Relaxed surfaces of Hf8CN4 (R-3m)

Miller indices refer to the conventional cell with roughly a = 6.4 Å, c = 15.8 Å. A slab's termination, or an adsorbate's site, needn't be the most stable one. Unless it was free, the lattice is the bulk crystal's, which may come from another functional.

A (01-12) slab with Hf4N2 beyond the crystal's formula (C2Hf20N10), relaxed in r2SCAN:
32
Lattice="6.4127 0 0 0 6.4335 0 0 0 24.1608" pbc="T T F"
N 1.613 1.596 7.445
N 4.8 1.596 7.445
Hf 0 3.089 7.581
Hf 3.206 3.151 7.625
Hf 0 0.03 7.668
Hf 3.206 0.099 7.654
N 0 0.013 9.827
N 3.206 0.018 9.817
Hf 1.586 1.627 9.816
Hf 4.827 1.627 9.816
C 3.206 3.232 9.82
Hf 1.61 4.839 9.81
Hf 4.803 4.839 9.81
Hf 3.206 6.387 11.998
Hf 0 -0.001 12.082
Hf 3.206 3.28 12.078
N 1.603 4.856 12.08
N 4.81 4.856 12.08
Hf 0 3.325 12.163
C 0 0.047 14.341
Hf 1.62 1.652 14.345
Hf 4.792 1.652 14.345
N 0 3.261 14.344
N 3.206 3.266 14.334
Hf 1.597 4.874 14.351
Hf 4.816 4.874 14.351
Hf 0 0.128 16.536
Hf 0 3.181 16.506
Hf 3.206 3.249 16.493
Hf 3.206 0.19 16.58
N 1.594 1.683 16.716
N 4.819 1.683 16.716

A (01-12) slab with Hf8 beyond the crystal's formula (C4Hf40N16), relaxed in r2SCAN:
60
Lattice="6.4127 0 0 0 12.8671 0 0 0 24.1608" pbc="T T F"
N 1.611 1.615 7.457
N 4.802 1.615 7.457
Hf 0 3.117 7.621
Hf 0 9.661 7.57
Hf 0 0.092 7.688
Hf 3.206 0.124 7.681
Hf 3.206 3.148 7.655
Hf 0 6.427 7.673
Hf 3.206 6.467 7.683
Hf 3.206 9.687 7.656
Hf 1.587 8.068 9.729
Hf 4.825 8.068 9.729
N 0 0.022 9.84
N 3.206 0.021 9.847
Hf 1.593 1.631 9.833
Hf 4.82 1.631 9.833
C 3.206 3.241 9.847
Hf 1.611 4.875 9.779
Hf 4.802 4.875 9.779
Hf 1.606 11.258 9.784
Hf 4.806 11.258 9.784
N 0 6.458 9.879
N 3.206 6.45 9.879
C 3.206 9.665 9.855
Hf 3.206 6.381 12.018
Hf 3.206 12.821 12.012
Hf 0 3.331 12.143
Hf 3.206 3.298 12.085
N 1.603 4.856 12.08
N 4.81 4.856 12.08
Hf 0 6.415 12.076
Hf 3.206 9.731 12.072
Hf 0 9.759 12.149
N 1.603 11.29 12.08
N 4.81 11.29 12.08
Hf 0 12.849 12.089
C 0 0.048 14.306
N 0 3.262 14.282
N 3.206 3.255 14.281
C 0 6.471 14.314
Hf 1.614 8.082 14.328
Hf 4.799 8.082 14.328
N 0 9.691 14.314
N 3.206 9.69 14.321
Hf 1.619 1.645 14.432
Hf 4.794 1.645 14.432
Hf 1.595 4.838 14.382
Hf 4.817 4.838 14.382
Hf 1.6 11.322 14.377
Hf 4.813 11.322 14.377
Hf 0 0.025 16.505
Hf 0 3.245 16.477
Hf 3.206 3.285 16.488
Hf 0 6.565 16.506
Hf 3.206 6.595 16.54
Hf 0 9.589 16.48
Hf 3.206 9.621 16.472
Hf 3.206 0.052 16.591
N 1.595 8.097 16.704
N 4.817 8.097 16.704

A (01-12) slab with Hf8N2 beyond the crystal's formula (C4Hf40N18), relaxed in r2SCAN:
62
Lattice="6.4335 0 0 0 12.8255 0 0 0 24.1608" pbc="T T F"
N 1.597 1.583 7.437
N 1.614 8.081 7.429
N 1.595 11.23 7.458
Hf 3.09 0.014 7.582
Hf 3.18 6.465 7.599
Hf 3.142 9.639 7.618
Hf 0.036 0.014 7.676
Hf 0.081 3.183 7.685
Hf 3.2 3.204 7.652
Hf 0.053 6.434 7.674
Hf 0.094 9.632 7.655
Hf 1.634 1.605 9.818
Hf 4.85 1.608 9.812
Hf 1.64 4.826 9.788
Hf 4.862 4.794 9.771
N 0.024 6.421 9.849
Hf 1.627 8.007 9.793
Hf 4.828 8.02 9.783
N 0.02 9.625 9.822
C 3.228 9.643 9.819
Hf 1.622 11.248 9.812
Hf 4.841 11.223 9.804
N 0.022 -0.001 9.851
N 0.016 3.194 9.866
C 3.244 3.195 9.85
Hf 6.387 3.209 12.023
Hf 6.379 9.616 11.991
Hf 6.432 0.002 12.094
N 4.865 1.604 12.099
Hf 3.301 3.203 12.084
N 4.856 4.81 12.08
Hf 3.326 6.41 12.138
Hf 6.412 6.416 12.077
N 4.848 8.015 12.062
Hf 3.281 9.617 12.067
N 4.856 11.222 12.08
Hf 3.333 0.003 12.17
N 3.255 3.198 14.311
C 0.035 6.424 14.311
N 3.263 6.425 14.295
Hf 1.645 8.014 14.343
Hf 4.862 8.011 14.349
N 3.257 9.62 14.31
Hf 1.657 11.196 14.349
C 0.051 12.802 14.342
N 3.259 12.82 14.339
Hf 1.652 1.612 14.368
Hf 4.884 1.599 14.378
Hf 1.639 4.793 14.373
Hf 4.851 4.826 14.389
Hf 4.872 11.222 14.357
Hf 3.226 3.185 16.487
Hf 0.079 6.415 16.509
Hf 3.198 6.436 16.476
Hf 3.243 9.605 16.485
Hf 0.137 12.805 16.543
Hf 3.185 12.812 16.506
Hf 0.099 3.154 16.562
Hf 0.189 9.605 16.579
N 1.665 1.538 16.732
N 1.682 8.036 16.724
N 1.684 11.214 16.703

A (01-12) slab with CHf16N2 beyond the crystal's formula (C6Hf56N22), relaxed in r2SCAN:
84
Lattice="6.4335 0 0 0 12.8255 0 0 0 28.7026" pbc="T T F"
N 1.618 1.625 7.406
Hf 3.183 0.071 7.608
Hf 3.256 6.425 7.583
Hf 0.041 0.057 7.695
Hf 0.066 3.16 7.693
Hf 3.212 3.172 7.66
Hf 0.037 6.417 7.678
Hf 0.054 9.624 7.688
Hf 3.255 9.636 7.668
Hf 1.644 4.84 9.735
Hf 1.643 8.012 9.734
Hf 1.634 1.601 9.799
Hf 4.849 1.604 9.805
Hf 4.859 4.802 9.769
Hf 4.864 8.028 9.781
Hf 1.638 11.235 9.765
Hf 4.872 11.217 9.787
N 0.033 0.003 9.88
N 0.022 3.204 9.874
C 3.24 3.207 9.857
N 0.027 6.417 9.866
N 0.015 9.622 9.882
C 3.246 9.631 9.857
Hf 6.4 3.208 12.024
Hf 6.404 9.619 12.03
Hf 6.422 0.002 12.076
N 4.856 1.598 12.1
Hf 3.296 3.204 12.068
N 4.848 4.818 12.072
Hf 3.319 6.417 12.113
Hf 6.417 6.414 12.057
N 4.854 8.011 12.078
Hf 3.297 9.622 12.065
N 4.859 11.226 12.086
Hf 3.325 12.822 12.134
Hf 1.667 4.826 14.35
Hf 4.844 4.83 14.339
C 0.039 6.413 14.344
N 3.256 6.412 14.342
Hf 4.844 7.998 14.341
C 0.044 0 14.359
N 3.26 0 14.361
Hf 1.673 1.583 14.364
Hf 4.85 1.587 14.353
N 3.258 3.206 14.351
Hf 1.669 7.998 14.352
N 3.258 9.619 14.351
Hf 1.673 11.24 14.361
Hf 4.847 11.241 14.35
Hf 0.1 -0.001 16.646
N 1.669 1.594 16.631
Hf 3.221 3.209 16.634
N 1.66 4.815 16.603
Hf 0.094 6.411 16.627
Hf 3.192 6.416 16.568
N 1.657 8.012 16.616
Hf 3.219 9.616 16.638
N 1.662 11.227 16.625
Hf 3.197 12.821 16.59
Hf 0.117 3.205 16.678
Hf 0.112 9.619 16.672
N 0.061 3.209 18.829
C 3.276 3.206 18.846
N 0.05 6.41 18.822
N 0.068 9.616 18.821
C 3.271 9.607 18.845
N 0.056 12.822 18.837
Hf 1.658 1.611 18.933
Hf 1.668 4.808 18.897
Hf 4.883 4.812 18.904
Hf 1.645 8.022 18.916
Hf 4.879 8.003 18.938
Hf 1.652 11.21 18.921
Hf 4.872 1.572 18.968
Hf 4.873 11.226 18.969
Hf 3.304 3.241 21.042
Hf 0.017 3.252 21.01
Hf 0.042 6.356 21.008
Hf 0.029 9.614 21.015
Hf 3.262 9.602 21.035
Hf 0.046 12.821 21.024
Hf 3.334 6.342 21.095
Hf 3.26 12.813 21.119
N 4.899 4.787 21.296
